Relaxed structures from a DFT study of Sn on Ta's site at the 1/2⟨111⟩ edge dislocation in Ta (Im-3m)

They can include metastable forms and reference structures, such as a clean host or a free molecule. Learned potentials proposed many of the starting structures, and made any amorphous part.

The defect in the perfect supercell (SnTa215), relaxed in PBEsol with the first 40 atoms held:
216
Lattice="22.7373 0 0 11.3687 20.8855 4.0194 0 0 8.0389" pbc="T T T"
Ta 14.211 0 0
Ta 15.158 0 2.68
Ta 15.158 9.283 2.68
Ta 9.474 13.924 2.68
Ta 12.316 13.924 2.68
Ta 15.158 13.924 2.68
Ta 18 13.924 2.68
Ta 14.211 2.321 4.019
Ta 14.211 6.962 4.019
Ta 14.211 11.603 4.019
Ta 22.737 16.244 4.019
Ta 25.58 16.244 4.019
Ta 28.422 16.244 4.019
Ta 13.263 0 5.359
Ta 13.263 9.283 5.359
Ta 10.421 13.924 5.359
Ta 13.263 13.924 5.359
Ta 16.106 13.924 5.359
Ta 18.948 13.924 5.359
Ta 24.632 18.565 5.359
Ta 27.474 18.565 5.359
Ta 12.316 11.603 6.699
Ta 15.158 11.603 6.699
Ta 20.843 16.244 6.699
Ta 23.685 16.244 6.699
Ta 26.527 16.244 6.699
Ta 29.369 16.244 6.699
Ta 14.211 9.283 8.039
Ta 11.369 13.924 8.039
Ta 14.211 13.924 8.039
Ta 17.053 13.924 8.039
Ta 25.58 18.565 8.039
Ta 13.263 11.603 9.379
Ta 16.106 11.603 9.379
Ta 21.79 16.244 9.379
Ta 24.632 16.244 9.379
Ta 27.474 16.244 9.379
Ta 30.316 16.244 9.379
Ta 23.685 18.565 10.719
Ta 26.527 18.565 10.719
Ta 5.682 0.002 0.003
Ta 8.528 -0.001 0.002
Ta 11.37 -0.001 0
Ta 17.052 0 0
Ta 19.896 0.002 0
Ta 4.741 2.314 1.344
Ta 7.571 2.32 1.343
Ta 10.418 2.317 1.342
Ta 13.265 2.32 1.34
Ta 16.102 2.32 1.339
Ta 18.944 2.319 1.342
Ta 21.787 2.317 1.343
Ta 4.736 6.96 1.339
Ta 7.57 6.957 1.34
Ta 10.418 6.963 1.342
Ta 13.265 6.962 1.34
Ta 18.944 6.966 1.341
Ta 21.786 6.969 1.343
Ta 1.876 2.247 1.375
Ta 24.61 7.032 1.37
Ta 23.682 4.641 2.648
Ta 3.789 0.004 2.673
Ta 9.476 -0.001 2.68
Ta 12.314 0 2.679
Ta 18 0.001 2.679
Ta 20.839 0.001 2.679
Ta 6.641 4.639 2.676
Ta 9.475 4.64 2.686
Ta 12.318 4.641 2.679
Ta 15.158 4.641 2.68
Ta 18.003 4.643 2.681
Ta 20.848 4.642 2.675
Ta 6.641 9.288 2.684
Ta 9.476 9.282 2.68
Ta 12.315 9.282 2.679
Ta 18 9.284 2.68
Ta 20.837 9.286 2.679
Ta 23.674 9.311 2.692
Ta 26.528 9.278 2.673
Ta 20.842 13.926 2.681
Ta 23.684 13.926 2.683
Ta 3.815 4.638 2.765
Ta 2.842 2.312 4.021
Ta 5.678 2.323 4.021
Ta 8.526 2.319 4.021
Ta 11.371 2.321 4.019
Ta 17.051 2.321 4.019
Ta 19.897 2.321 4.019
Ta 22.744 2.325 4.019
Ta 5.678 6.957 4.019
Ta 8.525 6.961 4.02
Ta 11.371 6.962 4.02
Ta 17.051 6.962 4.019
Ta 19.896 6.964 4.018
Ta 22.743 6.959 4.018
Ta 25.58 6.971 4.017
Ta 8.527 11.604 4.017
Ta 11.37 11.604 4.02
Ta 17.051 11.606 4.018
Ta 19.893 11.605 4.021
Ta 22.735 11.606 4.02
Ta 25.578 11.601 4.02
Ta 28.42 11.605 4.018
Ta 11.367 16.243 4.021
Ta 14.211 16.241 4.018
Ta 17.053 16.242 4.019
Ta 19.894 16.247 4.02
Ta 31.264 16.245 4.019
Ta 14.21 20.875 4.019
Ta 24.607 4.645 5.274
Ta 27.485 9.311 5.345
Ta 1.894 0.005 5.366
Ta 10.422 -0.001 5.359
Ta 16.107 0 5.36
Ta 18.945 0 5.359
Ta 4.739 4.641 5.391
Ta 7.574 4.641 5.364
Ta 10.419 4.64 5.358
Ta 13.264 4.642 5.358
Ta 16.103 4.642 5.359
Ta 18.947 4.643 5.353
Ta 21.78 4.643 5.363
Ta 7.582 9.282 5.36
Ta 10.421 9.282 5.36
Ta 16.107 9.283 5.36
Ta 18.946 9.284 5.359
Ta 21.78 9.289 5.351
Ta 24.633 9.278 5.366
Ta 7.581 13.925 5.359
Ta 21.79 13.926 5.361
Ta 24.632 13.927 5.361
Ta 27.475 13.925 5.356
Ta 10.42 18.565 5.358
Ta 13.263 18.557 5.357
Ta 16.107 18.559 5.358
Ta 18.948 18.564 5.36
Ta 21.791 18.565 5.359
Ta 30.314 18.563 5.361
Ta 3.812 2.25 6.669
Ta 6.636 2.313 6.696
Ta 9.478 2.316 6.698
Ta 12.319 2.32 6.7
Ta 15.156 2.321 6.698
Ta 18.004 2.319 6.696
Ta 20.852 2.325 6.699
Ta 23.685 2.322 6.699
Ta 6.634 6.965 6.696
Ta 9.477 6.963 6.697
Ta 12.319 6.962 6.699
Ta 15.157 6.963 6.699
Ta 18.003 6.966 6.697
Ta 20.85 6.962 6.696
Ta 23.681 6.968 6.695
Ta 26.545 7.035 6.664
Ta 6.633 11.602 6.701
Ta 9.476 11.605 6.698
Ta 17.999 11.603 6.7
Ta 20.842 11.604 6.699
Ta 23.684 11.609 6.7
Ta 26.527 11.611 6.702
Ta 9.472 16.243 6.7
Ta 12.315 16.243 6.702
Ta 15.159 16.241 6.697
Ta 18.001 16.242 6.698
Ta 12.305 20.857 6.714
Ta 18.01 20.879 6.707
Ta 0.002 0.005 8.038
Sn 2.842 4.641 8.039
Ta 5.763 4.636 8.043
Ta 8.558 4.64 8.043
Ta 11.37 4.641 8.037
Ta 14.211 4.641 8.039
Ta 17.051 4.642 8.04
Ta 19.863 4.643 8.034
Ta 22.658 4.646 8.035
Ta 5.683 9.277 8.04
Ta 8.526 9.281 8.039
Ta 11.369 9.282 8.038
Ta 17.052 9.284 8.039
Ta 19.893 9.283 8.037
Ta 22.74 9.281 8.036
Ta 25.58 9.293 8.039
Ta 8.526 13.923 8.04
Ta 19.896 13.921 8.038
Ta 22.738 13.926 8.04
Ta 25.579 13.927 8.04
Ta 28.423 13.925 8.038
Ta 11.37 18.563 8.04
Ta 14.212 18.567 8.039
Ta 17.055 18.562 8.039
Ta 19.898 18.562 8.037
Ta 22.739 18.562 8.04
Ta 28.42 18.564 8.038
Ta 31.263 18.564 8.041
Ta 16.103 6.963 9.378
Ta 7.581 11.604 9.377
Ta 10.422 11.603 9.378
Ta 18.946 11.605 9.38
Ta 21.788 11.604 9.373
Ta 24.633 11.611 9.376
Ta 27.476 11.607 9.377
Ta 10.42 16.244 9.38
Ta 13.264 16.242 9.379
Ta 16.106 16.242 9.376
Ta 18.948 16.242 9.377
Ta 16.117 20.857 9.366
Ta 18.954 20.882 9.379
Ta 33.149 20.88 9.374
Ta 26.527 13.926 10.718
Ta 29.37 13.924 10.717
Ta 12.315 18.561 10.72
Ta 15.157 18.557 10.722
Ta 18.002 18.564 10.724
Ta 20.845 18.562 10.718
Ta 29.368 18.565 10.719
Ta 32.21 18.564 10.72
